Relaxed structures from a DFT study of interstitial H near the interface of Al2O3 on Al0.25Ga0.75N(0001)

They can include metastable forms and reference structures, such as a clean host or a free molecule. Learned potentials proposed many of the starting structures, and made any amorphous part.

A periodic cell (Al71Ga56H5N75O79, net moment 1 μB), relaxed in HSE06:
286
Lattice="11.4785 0 0 -0.4415 11.47 0 -0.3357 -0.4538 23.5157" pbc="T T T"
N 3.486 0.881 0.023
N 5.567 3.176 0.043
N 2.522 3.997 0.125
N 10.944 4.794 0.117
N 7.833 5.493 0.07
N 0.795 10.089 0.067
N 0.353 1.681 0.199
N 8.718 2.399 0.158
N 4.705 6.288 0.202
N 6.913 8.593 0.188
N 6.53 0.163 0.319
N 1.731 7.081 0.281
N 10.033 7.843 0.326
N 3.944 9.329 0.256
N 9.107 10.92 0.324
Al 5.168 1.454 0.732
Ga 2.179 2.175 0.725
Ga 7.341 3.716 0.69
Ga 10.473 3.004 0.75
Ga 4.313 4.464 0.767
Ga 1.216 5.254 0.804
Ga 9.565 5.999 0.806
Ga 6.53 6.764 0.779
Al 3.484 7.573 0.845
Ga 0.35 8.35 0.85
Ga 2.561 10.62 0.763
Ga 10.949 11.339 0.803
Al 8.277 0.717 0.88
Ga 8.66 9.093 0.897
Al 5.66 9.837 0.863
N 5.171 1.393 2.674
N 2.155 2.165 2.697
N 10.516 2.966 2.702
N 7.395 3.725 2.684
N 4.318 4.489 2.724
N 6.522 6.797 2.732
N 3.402 7.559 2.729
N 5.659 9.891 2.747
N 2.552 10.667 2.721
N 10.948 11.368 2.743
N 8.239 0.68 2.756
N 1.241 5.3 2.754
N 9.611 6.011 2.758
N 0.394 8.306 2.788
N 8.723 9.089 2.812
Al 6.503 0.182 3.337
Al 3.445 0.929 3.336
Ga 0.368 1.693 3.346
Ga 8.733 2.473 3.344
Ga 5.639 3.192 3.32
Ga 2.553 3.971 3.337
Ga 3.868 9.364 3.345
Ga 10.951 4.744 3.371
Ga 7.831 5.501 3.352
Ga 4.754 6.281 3.351
Al 1.687 7.044 3.363
Ga 10.069 7.805 3.373
Ga 6.951 8.577 3.399
Ga 0.809 10.116 3.39
Ga 9.164 10.89 3.385
N 6.529 0.177 5.238
N 3.416 0.895 5.253
N 0.327 1.713 5.3
N 8.786 2.473 5.3
N 5.657 3.213 5.278
N 2.562 3.968 5.286
N 10.941 4.7 5.329
N 7.82 5.542 5.304
N 4.806 6.311 5.308
N 1.682 7.035 5.255
N 10.046 7.838 5.323
N 6.994 8.56 5.347
N 3.848 9.384 5.295
N 0.836 10.129 5.333
N 9.181 10.842 5.334
Ga 8.294 0.679 5.919
Ga 5.187 1.429 5.899
Ga 2.107 2.19 5.939
Al 10.512 2.944 5.919
Ga 7.428 3.733 5.914
Ga 4.333 4.503 5.889
Ga 1.246 5.253 5.921
Ga 9.617 6.022 5.904
Al 6.543 6.804 5.905
Ga 3.441 7.579 5.912
Ga 0.367 8.325 5.914
Al 8.742 9.088 5.91
Ga 5.64 9.867 5.907
Al 2.561 10.63 5.919
Ga -0.08 -0.085 5.956
N 10.51 2.874 7.816
N 4.297 4.493 7.833
N 9.651 6.006 7.843
N 6.557 6.808 7.794
N 8.762 9.108 7.8
N 2.585 10.606 7.82
N -0.042 -0.06 7.915
N 8.297 0.703 7.88
N 5.179 1.45 7.853
N 2.075 2.226 7.92
N 7.461 3.705 7.869
N 1.298 5.226 7.882
N 3.455 7.619 7.866
N 0.385 8.314 7.855
N 5.597 9.877 7.853
Al 8.768 2.447 8.447
Ga 5.654 3.238 8.442
Ga 10.962 4.686 8.422
Ga 4.783 6.298 8.413
Ga 10.086 7.809 8.447
Ga 6.979 8.624 8.422
Ga 6.515 0.189 8.496
Ga 3.415 0.919 8.501
Al 0.344 1.683 8.531
Al 2.597 3.969 8.473
Ga 7.875 5.531 8.466
Ga 1.698 7.043 8.494
Al 3.873 9.376 8.464
Ga 0.828 10.087 8.528
Ga 9.208 10.883 8.496
N 8.793 2.47 10.338
N 10.988 4.602 10.34
N 4.8 6.282 10.337
N 5.643 3.276 10.388
N 2.694 3.973 10.393
N 7.866 5.562 10.428
N 10.103 7.815 10.367
N 6.957 8.716 10.357
N 3.87 9.409 10.363
N 6.474 0.203 10.458
N 3.395 0.888 10.474
N 0.324 1.659 10.491
N 1.71 7.011 10.477
N 0.874 10.038 10.496
N 9.222 10.884 10.451
Ga 7.447 3.735 10.904
Ga 1.26 5.176 10.889
Ga 6.539 6.895 10.94
Ga 5.147 1.515 11.018
Ga 2.105 2.22 11.04
Al 10.483 2.923 11.022
Al 4.414 4.566 10.988
Ga 3.508 7.591 10.962
Ga 8.773 9.089 10.976
Al 5.604 9.909 10.993
Ga 8.293 0.689 11.05
Ga 9.722 5.993 11.07
Ga 0.354 8.245 11.134
Al 2.57 10.599 11.104
Ga -0.042 -0.195 11.165
H 8.275 0.758 12.591
O 1.114 4.95 12.732
O 6.571 7.427 12.707
O 5.308 9.92 12.735
O 4.768 2.026 12.847
O 7.368 3.509 12.789
O 4.73 4.771 12.768
O 3.848 7.481 12.776
O 9.088 8.892 12.811
O 10.402 2.97 12.872
O 2.579 10.796 12.902
O 1.897 2.392 12.978
O -0.248 10.73 12.983
H 7.873 5.382 13.121
O 0.228 7.892 13.059
O 8.563 5.999 13.389
Al 5.679 3.399 13.642
Al 0.532 3.486 13.637
Al 8.082 7.728 13.638
Al 5.274 8.301 13.694
Al 8.772 2.888 13.797
Al 3.954 6.045 13.804
Al 0.757 6.346 13.772
Al 4.142 10.742 13.844
Al 10.584 9.211 13.93
Al 3.346 2.138 13.974
Al 1.129 11.16 14.182
O 8.684 1.294 14.619
O 11.013 5.434 14.649
O 2.361 6.164 14.642
O 5.537 0.393 14.829
O 6.924 8.575 14.809
O 4.135 3.51 14.856
O 5.094 6.777 14.908
O 4.211 9.307 14.874
O 3.103 0.671 14.989
O 0.431 0.821 15.049
O 6.672 2.904 15.089
Al 9.239 5.721 15.058
O 9.496 7.618 15.051
O 0.719 9.669 15.136
O 9.459 10.205 15.088
O 8.982 3.945 15.157
Al 10.159 0.455 15.251
Al 7.039 1.08 15.435
O 0.812 3.367 15.383
O 7.449 5.823 15.822
Al 8.012 9.553 15.868
Al 6.456 7.252 16.069
Al 7.427 4.078 16.29
Al -0.119 4.743 16.326
Al 4.509 0.748 16.367
Al 2.33 6.347 16.414
O 7.28 11.031 16.408
Al 0.537 1.934 16.558
Al 4.31 3.837 16.606
Al 3.989 9.033 16.565
O 2.478 8.101 16.727
O 10.303 1.282 16.778
Al 0.959 9.119 16.783
O 9.741 5.724 16.895
O 0.739 6.114 16.921
O 6.146 1.334 17.04
Al 9.593 7.512 16.994
O 7.949 8.235 17.05
O 3.789 2.242 17.151
O 5.254 7.944 17.246
O 5.874 4.313 17.305
O 3.255 5.119 17.285
O 10.781 8.796 17.332
O 3.937 10.66 17.308
O -0.217 3.412 17.551
O 8.479 3.693 17.73
Al 7.16 0.289 17.936
O 1.485 1.322 18
Al 9.611 2.38 17.96
O 1.548 9.806 18.368
Al 9.05 5.237 18.598
O 8.484 1.102 18.655
Al 3.256 2.231 18.838
O 9.702 7.144 18.913
Al 5.035 7.58 18.973
Al 10.269 9.221 19.021
Al 1.51 -0.083 19.109
Al 5.854 4.525 19.11
O 5.892 10.703 19.085
O 2.09 3.592 19.212
Al 2.897 5.224 19.247
O 8.674 10.033 19.245
Al 4.072 10.572 19.224
O -0.643 10.931 19.211
Al 0.264 3.368 19.338
O 4.62 5.913 19.319
O 3.719 8.737 19.278
O 1.67 6.57 19.377
O 3.377 0.519 19.478
O 10.547 2.065 19.488
O 10.628 4.849 19.507
Al 1.928 8.373 19.539
Al 9.833 0.397 19.581
O 4.757 3.168 19.572
O 7.499 5.125 19.599
Al -0.195 6.578 19.706
Al 7.095 9.598 19.724
O 6.473 8.011 19.812
O 0.115 8.433 19.975
O 1.573 -0.351 21.03
O 6.699 2.002 21.234
O 0.532 3.529 21.219
O 3.021 5.034 21.18
O 3.974 10.532 21.195
O 9.273 0.532 21.302
O 3.374 2.19 21.443
Al 5.203 2.839 21.445
O 5.77 4.671 21.419
O 2.039 8.588 21.358
O 8.919 3.767 21.481
Al 7.57 5.043 21.53
O 10.802 6.287 21.466
O 7.213 9.672 21.497
Al 3.165 0.368 21.562
O 8 6.841 21.614
O 4.805 7.554 21.597
O 10.005 9.195 21.621
Al 0.466 9.516 21.64
Al 10.578 4.465 21.717
Al 8.316 2.04 21.781
Al 2.221 3.551 21.759
Al 6.608 7.99 21.761
Al 4.446 5.807 21.85
Al 3.66 8.923 21.907
Al 9.611 7.457 22.016
Al 8.727 10.392 22.021
H 0.012 1.206 22.696
H 6.221 -0.311 22.811
H 1.366 6.65 22.777

A periodic cell (Al71Ga56H5N75O79, charge -1), relaxed in HSE06:
286
Lattice="11.4785 0 0 -0.4415 11.47 0 -0.3357 -0.4538 23.5157" pbc="T T T"
N 3.485 0.886 0.016
N 5.571 3.178 0.05
N 2.524 4 0.113
N 10.943 4.795 0.109
N 7.837 5.495 0.074
N 0.797 10.091 0.068
N 0.35 1.683 0.201
N 8.717 2.399 0.155
N 4.705 6.29 0.211
N 6.916 8.593 0.191
N 6.529 0.163 0.321
N 1.729 7.083 0.282
N 10.034 7.845 0.328
N 3.943 9.328 0.254
N 9.109 10.924 0.324
Al 5.167 1.459 0.726
Ga 2.178 2.18 0.717
Ga 10.469 3.008 0.747
Ga 7.341 3.72 0.685
Ga 4.313 4.463 0.765
Ga 1.214 5.254 0.796
Ga 9.565 6 0.804
Ga 6.533 6.763 0.78
Al 3.48 7.575 0.846
Ga 2.562 10.623 0.755
Ga 10.95 11.34 0.805
Al 8.277 0.719 0.878
Ga 0.348 8.353 0.852
Ga 8.661 9.096 0.896
Al 5.658 9.835 0.86
N 5.16 1.392 2.671
N 2.142 2.169 2.695
N 10.504 2.97 2.701
N 7.387 3.726 2.687
N 4.303 4.49 2.726
N 6.511 6.799 2.736
N 3.387 7.561 2.733
N 5.649 9.89 2.746
N 2.54 10.667 2.717
N 10.937 11.37 2.749
N 8.231 0.682 2.757
N 1.227 5.302 2.752
N 9.601 6.014 2.761
N 0.381 8.307 2.793
N 8.714 9.09 2.813
Al 6.491 0.182 3.335
Al 3.43 0.93 3.331
Ga 0.353 1.698 3.349
Ga 8.723 2.475 3.35
Ga 5.627 3.193 3.315
Ga 2.536 3.975 3.34
Ga 4.741 6.283 3.349
Ga 3.857 9.366 3.345
Ga 10.937 4.747 3.376
Ga 7.821 5.502 3.355
Al 1.67 7.044 3.37
Ga 10.057 7.805 3.381
Ga 6.942 8.578 3.403
Ga 0.798 10.116 3.395
Ga 9.152 10.889 3.391
N 6.51 0.176 5.234
N 3.391 0.894 5.246
N 0.297 1.72 5.305
N 8.77 2.475 5.308
N 5.633 3.214 5.272
N 2.529 3.974 5.291
N 10.912 4.705 5.334
N 7.799 5.544 5.307
N 4.783 6.314 5.305
N 1.652 7.034 5.267
N 10.023 7.837 5.332
N 3.828 9.386 5.294
N 0.814 10.125 5.34
N 9.16 10.836 5.342
N 6.978 8.561 5.352
Ga 8.274 0.679 5.922
Ga 5.164 1.428 5.892
Ga 2.083 2.187 5.937
Al 10.491 2.957 5.944
Ga 7.403 3.733 5.915
Ga 4.306 4.505 5.884
Ga 1.207 5.254 5.944
Ga 9.59 6.024 5.923
Al 6.519 6.805 5.908
Ga 3.416 7.58 5.911
Ga 0.336 8.325 5.936
Al 8.723 9.084 5.932
Ga 5.621 9.867 5.912
Al 2.54 10.63 5.922
Ga 11.377 -0.082 5.96
N 5.148 1.444 7.835
N 4.252 4.496 7.82
N 6.523 6.808 7.793
N 8.741 9.097 7.827
N 2.557 10.605 7.82
N -0.07 -0.053 7.913
N 8.273 0.704 7.876
N 2.042 2.219 7.906
N 10.485 2.904 7.852
N 7.426 3.702 7.864
N 1.23 5.228 7.912
N 9.602 6.012 7.863
N 3.419 7.621 7.859
N 0.338 8.312 7.883
N 5.575 9.874 7.855
Ga 5.612 3.233 8.432
Ga 4.747 6.299 8.41
Ga 6.948 8.618 8.446
Ga 6.487 0.194 8.499
Ga 3.39 0.923 8.507
Al 0.314 1.687 8.543
Al 8.735 2.448 8.461
Al 2.547 3.965 8.456
Ga 10.889 4.717 8.509
Ga 7.825 5.524 8.478
Ga 1.67 7.049 8.51
Ga 10.047 7.792 8.51
Al 3.847 9.374 8.467
Ga 0.797 10.093 8.534
Ga 9.183 10.886 8.502
N 8.761 2.466 10.337
N 2.606 3.966 10.347
N 4.758 6.278 10.322
N 6.447 0.211 10.447
N 5.582 3.275 10.353
N 7.793 5.542 10.425
N 6.926 8.703 10.379
N 3.844 9.407 10.357
N 9.208 10.883 10.443
N 3.365 0.893 10.469
N 0.285 1.678 10.491
N 10.851 4.698 10.476
N 1.688 7.019 10.48
N 10.053 7.76 10.454
N 0.838 10.04 10.494
Ga 7.38 3.712 10.925
Al 4.327 4.551 10.948
Ga 1.215 5.189 10.891
Ga 6.483 6.87 10.979
Ga 3.494 7.59 10.989
Ga 8.74 9.111 11.005
Al 5.577 9.921 10.994
Ga 8.263 0.687 11.06
Ga 5.125 1.528 11.053
Ga 2.071 2.22 11.052
Al 10.433 2.929 11.059
Ga 0.336 8.249 11.148
Al 2.546 10.599 11.092
Ga -0.068 -0.188 11.19
Ga 9.52 6.015 11.186
H 8.284 0.659 12.595
O 7.332 3.34 12.726
O 4.512 4.704 12.681
O 1.128 4.96 12.715
O 6.585 7.387 12.741
O 5.301 9.959 12.728
O 3.91 7.485 12.777
O 9.083 8.975 12.823
O 4.792 1.999 12.857
O 10.394 2.967 12.878
O 2.567 10.777 12.872
O 1.88 2.386 12.974
O 8.996 6.159 13.018
O 0.262 7.86 13.042
O -0.24 10.725 12.998
Al 0.516 3.518 13.647
Al 8.146 7.686 13.566
Al 5.716 3.514 13.73
Al 5.295 8.365 13.706
Al 8.691 2.843 13.795
Al 4.115 6.027 13.808
Al 0.892 6.356 13.781
Al 3.361 2.114 13.933
Al 4.129 10.815 13.85
Al 10.594 9.172 13.961
Al 1.166 11.118 14.177
H 6.009 4.899 14.502
O 8.776 1.238 14.596
O -0.344 5.417 14.62
O 2.477 6.146 14.628
Al 9.362 5.756 14.8
O 7.002 8.63 14.763
O 5.611 0.362 14.855
O 3.186 0.601 14.931
O 4.109 3.399 14.878
O 4.205 9.368 14.857
O 9.003 4.03 15.015
O 5.09 6.947 14.962
O 9.619 7.647 14.997
O 0.523 0.784 15.098
O 6.837 2.772 15.08
O 0.772 9.616 15.12
O 9.54 10.208 15.129
Al 10.242 0.456 15.246
O 0.818 3.353 15.386
Al 7.116 1.038 15.452
O 7.615 5.976 15.683
Al 8.067 9.583 15.844
Al 6.535 7.324 16.028
Al 7.453 4.18 16.097
Al -0.084 4.769 16.327
Al 4.573 0.74 16.36
Al 2.42 6.339 16.391
O 7.337 11.034 16.444
Al 4.051 9.036 16.536
Al 0.575 1.947 16.569
Al 4.351 3.814 16.57
O 2.555 8.09 16.739
O 10.342 1.306 16.772
Al 1.016 9.078 16.772
O 9.824 5.719 16.851
O 0.817 6.136 16.875
Al 9.643 7.491 16.913
O 8.025 8.264 17.018
O 6.166 1.317 17.067
O 3.822 2.223 17.152
O 5.927 4.371 17.21
O 3.296 5.09 17.288
O 5.343 8.004 17.261
O 10.836 8.764 17.316
O 3.966 10.65 17.318
O -0.173 3.433 17.558
O 8.503 3.725 17.621
Al 9.615 2.404 17.934
Al 7.183 0.291 17.957
O 1.521 1.337 18.026
O 1.578 9.793 18.366
Al 9.081 5.237 18.529
O 8.505 1.123 18.659
Al 3.259 2.22 18.817
O 9.721 7.139 18.889
Al 5.893 4.532 19.012
Al 5.07 7.589 18.959
Al 10.283 9.205 18.978
Al 1.53 -0.095 19.102
O 5.916 10.701 19.107
O 2.115 3.593 19.233
Al 2.933 5.222 19.229
Al 4.094 10.563 19.212
O -0.625 10.925 19.179
Al 0.282 3.373 19.334
O 4.659 5.918 19.292
O 3.745 8.727 19.307
O 8.698 10.033 19.254
O 1.683 6.561 19.375
O 3.4 0.513 19.49
O 10.561 2.077 19.474
O 4.792 3.193 19.537
O 10.633 4.847 19.513
Al 1.946 8.363 19.537
Al 9.861 0.406 19.566
O 7.523 5.107 19.566
Al -0.19 6.579 19.698
Al 7.119 9.594 19.727
O 6.497 8.007 19.827
O 0.122 8.436 19.971
O 1.582 -0.353 21.025
O 6.706 1.997 21.233
O 0.542 3.531 21.22
O 3.048 5.041 21.174
O 3.989 10.53 21.207
O 9.296 0.536 21.296
O 3.403 2.2 21.43
Al 5.219 2.859 21.405
O 5.788 4.676 21.442
O 2.043 8.582 21.36
Al 3.183 0.37 21.542
O 8.923 3.765 21.479
Al 7.579 5.04 21.5
O 10.813 6.291 21.466
O 7.232 9.67 21.503
O 8.011 6.834 21.613
O 4.821 7.551 21.609
O 10.019 9.194 21.636
Al 0.471 9.512 21.629
Al 2.238 3.557 21.738
Al 10.582 4.468 21.697
Al 8.324 2.037 21.773
Al 6.62 7.988 21.76
Al 4.466 5.807 21.858
Al 3.668 8.918 21.898
Al 9.62 7.458 22.015
Al 8.744 10.396 22.016
H 0.006 1.206 22.698
H 6.218 -0.312 22.812
H 1.363 6.656 22.779

A periodic cell (Al71Ga56H5N75O79, charge -1), relaxed in HSE06:
286
Lattice="11.4785 0 0 -0.4415 11.47 0 -0.3357 -0.4538 23.5157" pbc="T T T"
N 3.491 0.883 0.01
N 5.577 3.175 0.041
N 8.723 2.395 0.148
N 2.53 3.995 0.114
N 10.951 4.793 0.101
N 7.843 5.49 0.068
N 0.802 10.089 0.056
N 0.356 1.68 0.193
N 4.712 6.288 0.199
N 6.921 8.589 0.183
N 3.951 9.328 0.249
N 6.535 0.159 0.312
N 1.736 7.08 0.272
N 10.042 7.842 0.313
N 9.113 10.917 0.316
Al 5.172 1.455 0.72
Ga 2.183 2.175 0.714
Ga 10.475 3.006 0.738
Ga 7.347 3.714 0.681
Ga 2.566 10.62 0.749
Ga 4.319 4.462 0.759
Ga 1.22 5.252 0.791
Ga 9.572 5.998 0.795
Ga 6.537 6.759 0.774
Al 3.487 7.572 0.836
Ga 0.354 8.35 0.84
Ga 10.954 11.336 0.795
Al 8.282 0.714 0.871
Ga 8.668 9.088 0.887
Al 5.666 9.832 0.856
N 8.235 0.677 2.75
N 5.165 1.389 2.663
N 2.147 2.163 2.689
N 10.507 2.966 2.691
N 7.39 3.721 2.68
N 4.308 4.487 2.718
N 1.231 5.299 2.746
N 6.515 6.793 2.729
N 3.392 7.557 2.723
N 5.654 9.886 2.741
N 2.545 10.663 2.71
N 10.941 11.364 2.738
N 9.603 6.01 2.751
N 0.385 8.303 2.781
N 8.718 9.084 2.805
Al 6.495 0.179 3.33
Al 3.437 0.925 3.324
Ga 0.355 1.693 3.338
Ga 8.726 2.471 3.343
Ga 5.631 3.189 3.311
Ga 2.541 3.971 3.332
Ga 7.824 5.497 3.349
Ga 4.745 6.279 3.344
Ga 3.861 9.361 3.339
Ga 10.939 4.742 3.366
Al 1.675 7.042 3.36
Ga 10.062 7.8 3.373
Ga 6.946 8.573 3.397
Ga 0.803 10.11 3.386
Ga 9.156 10.883 3.381
N 6.511 0.174 5.229
N 3.4 0.888 5.238
N 0.298 1.714 5.29
N 8.77 2.471 5.3
N 5.634 3.21 5.267
N 2.531 3.97 5.282
N 10.91 4.7 5.321
N 7.799 5.537 5.301
N 4.785 6.31 5.299
N 1.656 7.033 5.255
N 10.027 7.83 5.323
N 6.979 8.554 5.345
N 3.831 9.38 5.287
N 0.818 10.12 5.33
N 9.163 10.83 5.33
Ga 11.38 -0.089 5.947
Ga 8.276 0.673 5.912
Ga 5.168 1.427 5.896
Ga 2.085 2.177 5.919
Al 10.492 2.951 5.932
Ga 7.402 3.727 5.915
Ga 4.309 4.501 5.88
Ga 1.205 5.252 5.925
Ga 9.59 6.018 5.916
Al 6.521 6.798 5.905
Ga 3.418 7.575 5.908
Ga 0.339 8.32 5.93
Al 8.725 9.076 5.921
Ga 5.623 9.863 5.906
Al 2.545 10.625 5.915
N 5.155 1.451 7.845
N 10.487 2.896 7.838
N 4.248 4.492 7.815
N 6.524 6.797 7.79
N 8.742 9.087 7.811
N 5.576 9.873 7.848
N 2.561 10.602 7.813
N -0.065 -0.062 7.897
N 8.276 0.695 7.863
N 2.043 2.202 7.881
N 7.422 3.693 7.866
N 1.221 5.228 7.884
N 9.599 6.003 7.855
N 3.418 7.616 7.857
N 0.339 8.306 7.877
Al 8.737 2.436 8.45
Al 2.527 3.957 8.417
Ga 4.746 6.294 8.412
Ga 6.949 8.612 8.434
Ga 6.493 0.191 8.498
Ga 3.394 0.919 8.499
Al 0.318 1.678 8.522
Ga 5.607 3.245 8.456
Ga 10.891 4.71 8.497
Ga 7.825 5.511 8.479
Ga 1.668 7.037 8.507
Ga 10.046 7.784 8.498
Al 3.849 9.371 8.463
Ga 0.803 10.088 8.525
Ga 9.187 10.875 8.482
N 8.769 2.443 10.322
N 2.551 3.943 10.282
N 4.755 6.277 10.322
N 6.456 0.212 10.45
N 5.565 3.312 10.394
N 7.793 5.521 10.431
N 10.05 7.75 10.442
N 6.925 8.695 10.363
N 3.849 9.408 10.352
N 9.219 10.865 10.414
N 3.379 0.891 10.468
N 0.292 1.663 10.471
N 10.845 4.686 10.458
N 1.68 7.006 10.481
N 0.848 10.037 10.488
Ga 7.393 3.69 10.944
Ga 1.214 5.173 10.911
Ga 5.138 1.538 11.037
Ga 2.075 2.215 11.02
Al 10.443 2.915 11.027
Al 4.23 4.569 10.959
Ga 6.481 6.856 10.968
Ga 3.487 7.587 10.984
Ga 8.736 9.103 10.985
Al 5.582 9.915 10.992
Ga 8.282 0.669 11.065
Ga 0.331 8.247 11.131
Al 2.557 10.597 11.095
Ga -0.067 -0.193 11.165
Ga 9.523 6.003 11.171
H 8.37 0.529 12.592
O 3.844 4.786 12.607
O 7.468 3.115 12.707
O 0.97 4.965 12.729
O 6.581 7.411 12.712
O 5.313 9.957 12.728
O 4.849 2.065 12.846
O 3.86 7.568 12.78
O 9.066 8.985 12.809
O 10.451 2.915 12.861
O 2.583 10.791 12.88
O 1.922 2.383 12.96
O 8.988 6.148 13.004
O 0.218 7.897 13.033
O -0.239 10.753 12.985
Al 8.136 7.687 13.549
Al 0.569 3.448 13.617
H 6.059 4.955 13.589
Al 5.879 3.391 13.715
Al 5.282 8.336 13.692
Al 8.838 2.814 13.787
Al 3.922 6.063 13.758
Al 0.799 6.38 13.779
Al 4.152 10.801 13.846
Al 3.424 2.22 13.922
Al 10.58 9.217 13.918
Al 1.18 11.168 14.16
O 8.783 1.241 14.626
O -0.394 5.553 14.726
O 2.348 6.219 14.665
O 5.622 0.396 14.827
Al 9.309 5.756 14.789
O 6.953 8.582 14.764
O 3.199 0.69 14.917
O 4.25 3.482 14.872
O 5.044 6.839 14.901
O 4.218 9.359 14.867
O 9.079 3.995 15.042
O 9.515 7.65 15.003
O 0.507 0.819 15.069
O 6.846 2.839 15.147
O 0.776 9.677 15.121
O 9.521 10.191 15.121
Al 10.24 0.431 15.267
O 0.791 3.384 15.369
Al 7.127 1.049 15.456
O 7.536 5.875 15.594
Al 8.042 9.528 15.833
Al 6.47 7.24 15.98
Al 7.544 4.145 16.194
Al 4.572 0.761 16.34
Al -0.146 4.772 16.342
Al 2.336 6.333 16.433
O 7.334 11.006 16.425
Al 4.016 9.027 16.542
Al 0.571 1.957 16.555
Al 4.387 3.853 16.586
O 2.501 8.092 16.747
O 10.357 1.267 16.793
Al 0.996 9.128 16.768
O 9.736 5.72 16.89
Al 9.61 7.491 16.926
O 0.78 6.052 17.039
O 7.976 8.213 17.023
O 6.181 1.307 17.06
O 3.84 2.255 17.136
O 5.961 4.398 17.242
O 5.298 7.95 17.221
O 3.307 5.115 17.283
O 10.822 8.76 17.302
O 3.961 10.662 17.296
O -0.199 3.41 17.554
O 8.524 3.695 17.68
Al 7.197 0.268 17.942
O 1.53 1.343 18.004
Al 9.641 2.375 17.953
O 1.581 9.816 18.36
Al 9.086 5.242 18.577
O 8.514 1.101 18.656
Al 3.268 2.229 18.8
O 9.736 7.156 18.917
Al 5.069 7.582 18.937
Al 5.898 4.54 19.049
Al 10.287 9.186 18.985
Al 1.53 -0.081 19.098
O 5.92 10.687 19.089
O 2.118 3.595 19.214
Al 2.938 5.222 19.23
O 8.7 10.02 19.242
Al 4.097 10.573 19.196
O -0.62 10.913 19.178
Al 0.291 3.366 19.33
O 4.661 5.918 19.31
O 3.755 8.738 19.275
O 1.72 6.574 19.408
O 3.407 0.525 19.476
O 10.579 2.057 19.488
O 4.793 3.192 19.536
O 10.647 4.842 19.519
Al 1.962 8.377 19.528
Al 9.865 0.385 19.568
O 7.534 5.113 19.585
Al -0.155 6.577 19.682
Al 7.122 9.579 19.713
O 6.495 7.995 19.809
O 0.146 8.439 19.962
O 1.587 -0.34 21.017
O 6.713 2 21.226
O 0.554 3.524 21.216
O 3.055 5.027 21.175
O 3.998 10.536 21.192
O 9.295 0.525 21.293
O 3.41 2.198 21.432
Al 5.223 2.854 21.408
O 5.795 4.674 21.429
O 2.06 8.603 21.351
Al 3.19 0.372 21.537
O 8.935 3.761 21.476
Al 7.589 5.037 21.516
O 10.834 6.291 21.457
O 7.235 9.66 21.489
O 8.019 6.833 21.609
O 4.824 7.555 21.603
O 10.026 9.192 21.618
Al 0.482 9.518 21.618
Al 2.245 3.551 21.743
Al 10.596 4.468 21.688
Al 8.331 2.034 21.767
Al 4.47 5.809 21.844
Al 6.624 7.981 21.752
Al 3.681 8.928 21.896
Al 9.633 7.453 21.998
Al 8.745 10.385 22.01
H 0.015 1.204 22.689
H 6.223 -0.316 22.804
H 1.367 6.649 22.769
